Relaxed structures: P3221 SiO2(10-10) on Ima2 Ca2Al2O5(010)

3 cells of SiO2(10-10) on 1 of Ca2Al2O5(010), with [0001] along [001]; the film is strained by −1.7% and −3.1% in the plane and +1.5% along its normal. The learned potential PET-MAD placed the film on the substrate, for up to three pairs of terminations. DFT then relaxed up to 6 Å on each side of the interface, with the rest of the substrate held and the rest of the film rigid, and the same atoms of each slab alone.

The interface (28 Al, 28 Ca, 160 O and 45 Si atoms), relaxed in r2SCAN+rVV10:
261
Lattice="5.2142 0 0 0 14.3772 0 0 0 53.76" pbc="T T F"
O 1.18 7.242 6.561
O 1.181 14.325 6.562
O 0.648 10.782 6.907
O 2.862 2.013 7.306
O 2.862 5.177 7.299
Al 2.284 10.78 7.336
Ca 5.212 1.569 7.434
Ca 5.211 5.621 7.422
Ca 5.213 8.822 7.647
Ca 5.213 12.743 7.647
Al 2.467 0.213 7.726
Al 2.467 6.979 7.725
O 2.881 9.244 7.831
O 2.881 12.314 7.834
Al 2.478 3.597 7.96
O 0.705 3.598 8.308
O 3.99 0.144 8.826
O 3.99 7.039 8.828
O 1.393 0.234 9.134
O 1.393 6.954 9.134
O 3.278 3.597 9.553
Al 5.033 3.596 9.887
O 0.16 9.209 9.996
O 0.159 12.358 9.996
Ca 2.641 8.728 10.145
Ca 2.642 12.837 10.144
Al 0.059 7.196 10.321
Al 0.059 14.366 10.322
Ca 2.648 1.59 10.486
Ca 2.646 5.601 10.487
O 0.1 2.046 10.632
O 0.103 5.143 10.637
Al 5.027 10.783 10.693
O 3.263 10.783 11.037
O 3.935 7.336 11.607
O 3.934 14.229 11.606
O 1.328 7.34 11.723
O 1.328 14.226 11.723
O 0.645 10.783 12.277
Al 2.401 10.783 12.609
O 2.733 2.027 12.714
O 2.733 5.162 12.714
Ca 0.016 1.544 12.882
Ca 0.016 5.645 12.882
Al 2.657 0 13.01
Al 2.657 7.189 13.01
Ca 0.016 8.732 13.138
Ca 0.016 12.834 13.138
O 2.733 9.216 13.305
O 2.733 12.35 13.305
Al 2.401 3.594 13.411
O 0.645 3.594 13.743
O 1.347 0.146 14.345
O 1.347 7.043 14.345
O 3.955 0.146 14.37
O 3.955 7.043 14.37
O 3.252 3.594 14.973
Al 5.008 3.594 15.304
O 0.126 9.216 15.41
O 0.126 12.35 15.41
Ca 2.623 8.732 15.577
Ca 2.623 12.834 15.577
Al 0.05 0 15.705
Al 0.05 7.189 15.705
Ca 2.623 1.544 15.834
Ca 2.623 5.645 15.834
O 0.126 2.027 16.001
O 0.126 5.162 16.001
Al 5.008 10.783 16.107
O 3.252 10.783 16.438
O 3.955 7.335 17.04
O 3.955 14.231 17.04
O 1.347 7.335 17.066
O 1.347 14.231 17.066
O 0.645 10.783 17.668
Al 2.401 10.783 18
O 2.733 2.027 18.105
O 2.733 5.162 18.105
Ca 0.016 1.544 18.273
Ca 0.016 5.645 18.273
Al 2.657 0 18.401
Al 2.657 7.189 18.401
Ca 0.016 8.732 18.529
Ca 0.016 12.834 18.529
O 2.733 9.216 18.696
O 2.733 12.35 18.696
Al 2.401 3.594 18.802
O 0.645 3.594 19.134
O 1.346 0.142 19.728
O 3.938 0.151 19.75
O 3.962 7.029 19.744
O 1.346 7.069 19.735
O 3.251 3.572 20.352
Al 5.003 3.56 20.672
O 0.111 12.459 20.797
O 0.008 9.376 20.891
Ca 2.613 12.855 20.991
Al 0.028 0.038 21.077
Ca 2.599 1.557 21.111
Al 0.056 6.968 21.07
Ca 2.663 8.705 21.074
O 0.134 1.968 21.293
O 0.106 5.117 21.322
Ca 2.65 5.592 21.271
Al 5.04 10.946 21.591
O 1.343 7.14 22.396
O 3.994 7.26 22.363
O 3.468 11.227 22.398
O 1.365 14.228 22.504
O 3.933 14.274 22.45
O 0.803 10.983 23.041
O 2.863 2.099 23.312
O 2.974 5.21 23.547
Ca 5.122 1.834 23.554
Ca 0.118 8.726 23.555
O 2.515 8.972 23.588
Al 2.591 0.37 23.749
Ca 5.212 5.589 23.721
Al 2.398 10.647 23.67
Al 2.701 7.149 23.781
Ca 5.212 12.936 23.776
O 0.772 3.655 24.021
Al 2.468 3.637 24.168
O 1.22 0.632 25.013
O 3.54 13.847 25.038
O 1.463 6.83 25.109
O 4.002 7.555 25.1
O 2.22 11.229 25.313
O 3.387 3.214 25.591
O 0.057 9.676 25.788
O 5.21 12.243 26.116
O 5.06 5.158 26.214
Si 0.981 10.944 26.302
Si 4.4 8.39 26.413
Si 0.963 1.169 26.532
Si 0.972 6.285 26.537
Si 4.15 13.433 26.492
O 0.563 2.711 26.642
Si 4.495 3.693 26.62
O 4.926 0.325 27.093
O 0.19 7.486 27.302
O 3.272 8.965 27.406
O 2.174 0.897 27.541
O 2.097 5.646 27.498
O 1.401 10.677 27.831
O 3.259 12.975 27.753
O 3.856 3.781 28.116
Si 2.389 9.632 28.591
Si 2.508 14.14 28.632
Si 2.621 4.663 28.667
O 1.467 3.69 29.246
O 1.527 8.489 29.308
O 1.289 13.303 29.252
O 3.262 10.367 29.744
O 3.219 0.583 29.817
O 3.148 5.58 29.886
O 0.34 1.606 30.417
O 0.356 6.385 30.42
O 0.392 11.154 30.491
Si 0.89 3.107 30.628
Si 0.892 7.886 30.644
Si 0.867 12.675 30.665
Si 4.336 0.694 30.967
Si 4.336 5.486 30.967
Si 4.336 10.278 30.967
O 4.869 3.986 31.181
O 4.869 8.778 31.181
O 4.869 13.57 31.181
O 2.044 3.124 31.761
O 2.044 7.916 31.761
O 2.044 12.709 31.761
O 3.784 1.247 32.372
O 3.784 6.04 32.372
O 3.784 10.832 32.372
Si 2.609 2.193 32.946
Si 2.609 6.986 32.946
Si 2.609 11.778 32.946
O 1.435 1.248 33.52
O 1.435 6.04 33.52
O 1.435 10.833 33.52
O 3.173 3.125 34.131
O 3.173 7.917 34.131
O 3.173 12.709 34.131
O 0.351 3.985 34.712
O 0.351 8.777 34.712
O 0.351 13.57 34.712
Si 0.883 0.694 34.925
Si 0.883 5.486 34.925
Si 0.883 10.278 34.925
Si 4.336 3.09 35.249
Si 4.336 7.882 35.249
Si 4.336 12.675 35.249
O 4.869 1.589 35.464
O 4.869 6.382 35.464
O 4.869 11.174 35.464
O 2.044 0.728 36.044
O 2.044 5.52 36.044
O 2.044 10.313 36.044
O 3.784 3.643 36.654
O 3.784 8.436 36.654
O 3.784 13.228 36.654
Si 2.609 4.59 37.228
Si 2.609 9.382 37.228
Si 2.609 14.175 37.228
O 1.435 3.644 37.803
O 1.435 8.437 37.803
O 1.435 13.229 37.803
O 3.173 0.728 38.414
O 3.173 5.521 38.414
O 3.173 10.313 38.414
O 0.351 1.589 38.994
O 0.351 6.381 38.994
O 0.351 11.174 38.994
Si 0.883 3.09 39.207
Si 0.883 7.882 39.207
Si 0.883 12.675 39.207
Si 4.336 0.694 39.532
Si 4.336 5.486 39.532
Si 4.336 10.278 39.532
O 4.869 3.986 39.746
O 4.869 8.778 39.746
O 4.869 13.57 39.746
O 2.044 3.124 40.327
O 2.044 7.916 40.327
O 2.044 12.709 40.327
O 3.784 1.242 40.941
O 3.784 6.035 40.941
O 3.784 10.827 40.941
Si 2.621 2.203 41.509
Si 2.621 6.995 41.509
Si 2.621 11.788 41.509
O 1.438 1.274 42.104
O 1.438 6.066 42.104
O 1.438 10.858 42.104
O 3.212 3.137 42.684
O 3.212 7.93 42.684
O 3.212 12.722 42.684
O 0.389 3.996 43.358
O 0.389 8.789 43.358
O 0.389 13.581 43.358
Si 0.911 0.719 43.516
Si 0.911 5.511 43.516
Si 0.911 10.304 43.516
Si 4.346 3.098 43.828
Si 4.346 7.891 43.828
Si 4.346 12.683 43.828
O 4.894 1.604 44.07
O 4.894 6.397 44.07
O 4.894 11.189 44.07
O 2.12 0.755 44.596
O 2.12 5.548 44.596
O 2.12 10.34 44.596
O 3.747 3.632 45.23
O 3.747 8.424 45.23
O 3.747 13.217 45.23
Si 2.611 4.604 45.816
Si 2.611 9.397 45.816
Si 2.611 14.189 45.816
O 2.029 4.587 47.202
O 2.029 9.38 47.202
O 2.029 14.172 47.202

The strained slab of P3221 SiO2(10-10) alone (90 O and 45 Si atoms), relaxed in r2SCAN+rVV10:
135
Lattice="5.2142 0 0 0 14.3772 0 0 0 35.84" pbc="T T F"
O 3.447 8.165 7.006
O 4.492 14.093 7.38
O 2.545 4.775 7.539
O 0.415 9.798 7.559
O 0.011 4.607 7.67
O 2.29 12.174 7.814
O 0.616 7.174 7.897
Si 4.665 8.416 7.898
O 4.071 2.289 8.133
Si 1.189 5.683 8.081
Si 3.841 4.009 8.19
Si 3.707 12.857 8.191
Si 1.064 11.024 8.344
Si 4.652 0.859 8.555
O 4.94 11.971 8.723
O 0.848 0.811 9.446
O 3.36 14.188 9.376
O 4.025 8.751 9.537
O 1.855 10.467 9.599
O 1.479 5.659 9.678
O 3.684 4.131 9.798
Si 2.746 9.336 10.341
Si 2.073 0.186 10.447
Si 2.399 4.732 10.571
O 1.476 3.479 11.035
O 1.654 8.302 11.01
O 1.427 13.22 11.024
O 3.041 0.826 11.616
O 3.201 10.277 11.608
O 2.998 5.527 11.816
O 0.324 1.532 12.192
O 0.289 6.366 12.18
O 0.344 11.138 12.225
Si 0.85 3.053 12.437
Si 0.893 7.866 12.368
Si 0.86 12.622 12.429
Si 4.305 0.661 12.744
Si 4.305 5.454 12.744
Si 4.305 10.246 12.744
O 4.838 3.953 12.958
O 4.838 8.746 12.958
O 4.838 13.538 12.958
O 2.013 3.092 13.539
O 2.013 7.884 13.539
O 2.013 12.677 13.539
O 3.753 1.215 14.149
O 3.753 6.007 14.149
O 3.753 10.8 14.149
Si 2.579 2.161 14.723
Si 2.579 6.954 14.723
Si 2.579 11.746 14.723
O 1.404 1.216 15.297
O 1.404 6.008 15.297
O 1.404 10.8 15.297
O 3.143 3.092 15.908
O 3.143 7.885 15.908
O 3.143 12.677 15.908
O 0.321 3.953 16.489
O 0.321 8.745 16.489
O 0.321 13.537 16.489
Si 0.852 0.661 16.702
Si 0.852 5.454 16.702
Si 0.852 10.246 16.702
Si 4.305 3.057 17.027
Si 4.305 7.85 17.027
Si 4.305 12.642 17.027
O 4.838 1.557 17.241
O 4.838 6.35 17.241
O 4.838 11.142 17.241
O 2.013 0.696 17.821
O 2.013 5.488 17.821
O 2.013 10.28 17.821
O 3.753 3.611 18.432
O 3.753 8.403 18.432
O 3.753 13.196 18.432
Si 2.579 4.557 19.005
Si 2.579 9.35 19.005
Si 2.579 14.142 19.005
O 1.404 3.612 19.58
O 1.404 8.404 19.58
O 1.404 13.197 19.58
O 3.143 0.696 20.191
O 3.143 5.489 20.191
O 3.143 10.281 20.191
O 0.321 1.556 20.771
O 0.321 6.349 20.771
O 0.321 11.141 20.771
Si 0.852 3.057 20.984
Si 0.852 7.85 20.984
Si 0.852 12.642 20.984
Si 4.305 0.661 21.309
Si 4.305 5.454 21.309
Si 4.305 10.246 21.309
O 4.838 3.953 21.524
O 4.838 8.746 21.524
O 4.838 13.538 21.524
O 2.013 3.092 22.104
O 2.013 7.884 22.104
O 2.013 12.677 22.104
O 3.753 1.21 22.718
O 3.753 6.002 22.718
O 3.753 10.795 22.718
Si 2.59 2.171 23.286
Si 2.59 6.963 23.286
Si 2.59 11.756 23.286
O 1.407 1.241 23.881
O 1.407 6.034 23.881
O 1.407 10.826 23.881
O 3.182 3.105 24.461
O 3.182 7.897 24.461
O 3.182 12.69 24.461
O 0.359 3.964 25.136
O 0.359 8.756 25.136
O 0.359 13.549 25.136
Si 0.881 0.686 25.293
Si 0.881 5.479 25.293
Si 0.881 10.271 25.293
Si 4.315 3.066 25.605
Si 4.315 7.858 25.605
Si 4.315 12.651 25.605
O 4.863 1.572 25.847
O 4.863 6.364 25.847
O 4.863 11.157 25.847
O 2.089 0.723 26.373
O 2.089 5.515 26.373
O 2.089 10.308 26.373
O 3.716 3.6 27.008
O 3.716 8.392 27.008
O 3.716 13.184 27.008
Si 2.581 4.572 27.593
Si 2.581 9.364 27.593
Si 2.581 14.157 27.593
O 1.999 4.555 28.979
O 1.999 9.347 28.979
O 1.999 14.14 28.979

The interface (28 Al, 28 Ca, 160 O and 45 Si atoms), relaxed in r2SCAN+rVV10:
261
Lattice="5.2142 0 0 0 14.3772 0 0 0 53.76" pbc="T T F"
O 1.18 7.242 7.069
O 1.181 14.325 7.07
O 0.648 10.782 7.415
O 2.862 2.013 7.814
O 2.862 5.177 7.807
Al 2.284 10.78 7.844
Ca 5.212 1.569 7.942
Ca 5.211 5.621 7.93
Al 2.467 0.213 8.234
Al 2.467 6.979 8.233
Ca 5.213 8.822 8.155
Ca 5.213 12.743 8.155
O 2.881 9.244 8.339
O 2.881 12.314 8.342
Al 2.478 3.597 8.468
O 0.705 3.598 8.816
O 3.99 0.144 9.335
O 3.99 7.039 9.336
O 1.393 0.234 9.642
O 1.393 6.954 9.642
O 3.278 3.597 10.061
Al 5.033 3.596 10.395
O 0.16 9.209 10.504
O 0.159 12.358 10.504
Ca 2.641 8.728 10.653
Ca 2.642 12.837 10.652
Al 0.059 7.196 10.829
Al 0.059 14.366 10.83
Ca 2.648 1.59 10.994
Ca 2.646 5.601 10.995
O 0.1 2.046 11.14
O 0.103 5.143 11.145
Al 5.027 10.783 11.201
O 3.263 10.783 11.545
O 3.935 7.336 12.115
O 3.934 14.229 12.115
O 1.328 7.34 12.231
O 1.328 14.226 12.231
O 0.645 10.783 12.785
Al 2.401 10.783 13.117
O 2.733 2.027 13.223
O 2.733 5.162 13.223
Ca 0.016 1.544 13.39
Ca 0.016 5.645 13.39
Al 2.657 0 13.518
Al 2.657 7.189 13.518
Ca 0.016 8.732 13.646
Ca 0.016 12.834 13.646
O 2.733 9.216 13.813
O 2.733 12.35 13.813
Al 2.401 3.594 13.919
O 0.645 3.594 14.251
O 1.347 0.146 14.853
O 3.955 0.146 14.879
O 1.347 7.043 14.853
O 3.955 7.043 14.879
O 3.252 3.594 15.481
Al 5.008 3.594 15.812
O 0.126 9.216 15.918
O 0.126 12.35 15.918
Ca 2.623 8.732 16.085
Ca 2.623 12.834 16.085
Al 0.05 0 16.213
Al 0.05 7.189 16.213
Ca 2.623 1.544 16.342
Ca 2.623 5.645 16.342
O 0.126 2.027 16.509
O 0.126 5.162 16.509
Al 5.008 10.783 16.615
O 3.252 10.783 16.946
O 3.955 7.335 17.548
O 3.955 14.231 17.548
O 1.347 7.335 17.574
O 1.347 14.231 17.574
O 0.645 10.783 18.176
Al 2.401 10.783 18.508
O 2.733 2.027 18.614
O 2.733 5.162 18.614
Ca 0.016 1.544 18.781
Ca 0.016 5.645 18.781
Al 2.657 0 18.909
Al 2.657 7.189 18.909
Ca 0.016 8.732 19.037
Ca 0.016 12.834 19.037
O 2.733 9.216 19.204
O 2.733 12.35 19.204
Al 2.401 3.594 19.31
O 0.645 3.594 19.642
O 1.34 0.123 20.211
O 3.952 0.135 20.25
O 3.94 7.045 20.284
O 1.336 7.077 20.262
O 3.276 3.604 20.843
Al 5.025 3.611 21.225
O 0.118 12.213 21.251
O 0.107 9.15 21.401
Ca 2.606 8.694 21.483
Ca 2.611 12.797 21.472
Al 0.058 0.085 21.577
Ca 2.644 1.553 21.647
Ca 2.588 5.606 21.563
Al 0.024 7.152 21.658
O 0.105 2.004 21.812
O 0.167 5.22 21.845
Al 4.925 10.735 22.058
O 3.155 10.663 22.455
O 4.035 14.12 22.883
O 1.365 14.323 22.862
O 3.981 7.384 23.038
O 1.374 7.298 23.163
O 3.033 5.038 23.63
O 0.46 10.791 23.661
O 3.039 1.937 23.861
Al 2.222 10.945 23.938
Al 2.705 0.017 24.092
Ca 0.024 1.599 24.23
Al 2.718 6.74 24.24
Ca 0.009 5.342 24.257
O 0.883 3.493 24.429
Al 2.585 3.507 24.449
O 2.481 12.545 24.378
Ca 0.111 8.677 24.469
Ca 0.106 12.956 24.529
O 2.259 9.69 25.137
O 1.467 0.415 25.51
O 1.705 6.047 25.671
O 3.647 7.701 25.673
O 3.866 14.273 25.665
O 3.436 4.031 25.93
Si 2.793 8.873 26.425
Si 2.557 0 26.624
Si 2.386 4.976 26.713
O 1.453 8.415 27.226
O 1.276 3.978 27.338
O 1.895 13.047 27.327
O 3.633 9.877 27.38
O 2.963 0.977 27.859
O 3.126 5.736 27.945
O 0.285 1.713 28.258
O 0.407 11.23 28.326
O 0.353 6.404 28.5
Si 0.818 3.185 28.641
Si 0.926 12.741 28.58
Si 0.951 7.879 28.679
O 4.819 13.666 28.727
Si 4.275 0.816 28.796
Si 4.415 10.248 28.765
Si 4.315 5.511 29.005
O 4.755 3.985 29.228
O 5.03 8.855 29.287
O 2.171 7.893 29.723
O 1.979 3.111 29.765
O 3.57 10.95 29.944
O 1.784 12.867 29.94
O 3.828 1.25 30.287
O 3.844 6.002 30.456
Si 2.633 2.168 30.898
Si 2.643 6.943 30.937
Si 2.556 11.814 30.879
O 1.491 1.19 31.49
O 1.444 6.017 31.481
O 1.49 10.766 31.486
O 3.219 3.074 32.098
O 3.219 7.866 32.098
O 3.219 12.659 32.098
O 0.397 3.934 32.678
O 0.397 8.726 32.678
O 0.397 13.519 32.678
Si 0.928 0.643 32.891
Si 0.928 5.435 32.891
Si 0.928 10.227 32.891
Si 4.381 3.039 33.216
Si 4.381 7.831 33.216
Si 4.381 12.623 33.216
O 4.914 1.539 33.431
O 4.914 6.331 33.431
O 4.914 11.123 33.431
O 2.089 0.677 34.011
O 2.089 5.469 34.011
O 2.089 10.262 34.011
O 3.829 3.592 34.621
O 3.829 8.385 34.621
O 3.829 13.177 34.621
Si 2.654 4.539 35.195
Si 2.654 9.331 35.195
Si 2.654 14.124 35.195
O 1.48 3.593 35.77
O 1.48 8.386 35.77
O 1.48 13.178 35.77
O 3.219 0.677 36.38
O 3.219 5.47 36.38
O 3.219 10.262 36.38
O 0.397 1.538 36.961
O 0.397 6.33 36.961
O 0.397 11.123 36.961
Si 0.928 3.039 37.174
Si 0.928 7.831 37.174
Si 0.928 12.624 37.174
Si 4.381 0.642 37.499
Si 4.381 5.435 37.499
Si 4.381 10.227 37.499
O 4.914 3.935 37.713
O 4.914 8.727 37.713
O 4.914 13.52 37.713
O 2.089 3.073 38.293
O 2.089 7.865 38.293
O 2.089 12.658 38.293
O 3.829 1.196 38.904
O 3.829 5.989 38.904
O 3.829 10.781 38.904
Si 2.654 2.143 39.478
Si 2.654 6.935 39.478
Si 2.654 11.727 39.478
O 1.48 1.197 40.052
O 1.48 5.989 40.052
O 1.48 10.782 40.052
O 3.219 3.074 40.663
O 3.219 7.866 40.663
O 3.219 12.659 40.663
O 0.397 3.934 41.244
O 0.397 8.726 41.244
O 0.397 13.519 41.244
Si 0.928 0.643 41.457
Si 0.928 5.435 41.457
Si 0.928 10.227 41.457
Si 4.369 3.03 41.783
Si 4.369 7.822 41.783
Si 4.369 12.615 41.783
O 4.922 1.535 42.015
O 4.922 6.328 42.015
O 4.922 11.12 42.015
O 2.149 0.739 42.525
O 2.149 5.532 42.525
O 2.149 10.324 42.525
O 3.715 3.518 43.17
O 3.715 8.31 43.17
O 3.715 13.102 43.17
Si 2.709 4.638 43.747
Si 2.709 9.43 43.747
Si 2.709 14.222 43.747
O 1.391 4.131 44.524
O 1.391 8.924 44.524
O 1.391 13.716 44.524
O 3.607 0.705 44.795
O 3.607 5.497 44.795
O 3.607 10.29 44.795
O 0.356 2.137 45.691
O 0.356 6.929 45.691
O 0.356 11.722 45.691
Si 4.815 0.794 45.789
Si 4.815 5.586 45.789
Si 4.815 10.379 45.789
Si 1.341 3.405 46.049
Si 1.341 8.197 46.049
Si 1.341 12.989 46.049
O 2.709 3.104 46.671
O 0.203 4.471 46.717
O 2.709 7.896 46.671
O 0.203 9.263 46.717
O 2.709 12.689 46.671
O 0.203 14.055 46.717

The strained slab of P3221 SiO2(10-10) alone (90 O and 45 Si atoms), relaxed in r2SCAN+rVV10:
135
Lattice="5.2142 0 0 0 14.3772 0 0 0 34.56" pbc="T T F"
O 3.098 9.522 6.51
O 3.321 14.112 6.583
O 3.678 4.166 6.795
Si 2.592 9.437 7.922
Si 2.671 14.137 7.937
Si 2.811 4.405 8.001
O 1.549 3.561 8.519
O 1.517 8.405 8.53
O 1.524 13.17 8.521
O 3.118 0.703 9.185
O 3.131 5.494 9.168
O 3.133 10.31 9.179
O 0.365 1.551 9.697
O 0.376 6.359 9.692
O 0.379 11.136 9.695
Si 0.917 3.047 9.909
Si 0.918 7.855 9.921
Si 0.918 12.639 9.915
Si 4.345 0.666 10.237
Si 4.358 5.472 10.228
Si 4.351 10.259 10.237
O 4.878 3.954 10.377
O 4.868 8.743 10.396
O 4.867 13.526 10.39
O 2.042 3.086 11.07
O 2.046 7.889 11.075
O 2.044 12.677 11.072
O 3.831 6.019 11.648
O 3.831 1.22 11.659
O 3.835 10.813 11.658
Si 2.643 2.151 12.238
Si 2.644 6.945 12.236
Si 2.643 11.738 12.238
O 1.48 1.191 12.812
O 1.482 5.983 12.812
O 1.482 10.775 12.812
O 3.22 3.072 13.425
O 3.22 7.865 13.425
O 3.22 12.657 13.425
O 0.398 3.933 14.006
O 0.398 8.725 14.006
O 0.398 13.518 14.006
Si 0.929 0.641 14.219
Si 0.929 5.434 14.219
Si 0.929 10.226 14.219
Si 4.382 3.038 14.544
Si 4.382 7.83 14.544
Si 4.382 12.622 14.544
O 4.916 1.537 14.758
O 4.916 6.33 14.758
O 4.916 11.122 14.758
O 2.09 0.676 15.338
O 2.09 5.468 15.338
O 2.09 10.261 15.338
O 3.83 3.591 15.949
O 3.83 8.384 15.949
O 3.83 13.176 15.949
Si 2.656 4.538 16.522
Si 2.656 9.33 16.522
Si 2.656 14.122 16.522
O 1.481 3.592 17.097
O 1.481 8.384 17.097
O 1.481 13.177 17.097
O 3.22 0.676 17.708
O 3.22 5.469 17.708
O 3.22 10.261 17.708
O 0.398 1.537 18.288
O 0.398 6.329 18.288
O 0.398 11.121 18.288
Si 0.929 3.038 18.501
Si 0.929 7.83 18.501
Si 0.929 12.622 18.501
Si 4.382 0.641 18.826
Si 4.382 5.434 18.826
Si 4.382 10.226 18.826
O 4.916 3.934 19.041
O 4.916 8.726 19.041
O 4.916 13.518 19.041
O 2.09 3.072 19.621
O 2.09 7.864 19.621
O 2.09 12.657 19.621
O 3.83 1.195 20.231
O 3.83 5.988 20.231
O 3.83 10.78 20.231
Si 2.656 2.141 20.805
Si 2.656 6.934 20.805
Si 2.656 11.726 20.805
O 1.481 1.196 21.38
O 1.481 5.988 21.38
O 1.481 10.781 21.38
O 3.22 3.072 21.99
O 3.22 7.865 21.99
O 3.22 12.657 21.99
O 0.398 3.933 22.571
O 0.398 8.725 22.571
O 0.398 13.518 22.571
Si 0.929 0.641 22.784
Si 0.929 5.434 22.784
Si 0.929 10.226 22.784
Si 4.37 3.029 23.11
Si 4.37 7.821 23.11
Si 4.37 12.614 23.11
O 4.923 1.534 23.343
O 4.923 6.327 23.343
O 4.923 11.119 23.343
O 2.15 0.738 23.852
O 2.15 5.53 23.852
O 2.15 10.323 23.852
O 3.716 3.517 24.497
O 3.716 8.309 24.497
O 3.716 13.101 24.497
Si 2.71 4.636 25.075
Si 2.71 9.429 25.075
Si 2.71 14.221 25.075
O 1.392 4.13 25.851
O 1.392 8.922 25.851
O 1.392 13.715 25.851
O 3.608 0.704 26.123
O 3.608 5.496 26.123
O 3.608 10.288 26.123
O 0.357 2.135 27.019
O 0.357 6.928 27.019
O 0.357 11.72 27.019
Si 4.816 0.793 27.116
Si 4.816 5.585 27.116
Si 4.816 10.377 27.116
Si 1.343 3.404 27.376
Si 1.343 8.196 27.376
Si 1.343 12.988 27.376
O 2.711 3.103 27.998
O 0.204 4.469 28.045
O 2.711 7.895 27.998
O 0.204 9.262 28.045
O 2.711 12.688 27.998
O 0.204 14.054 28.045
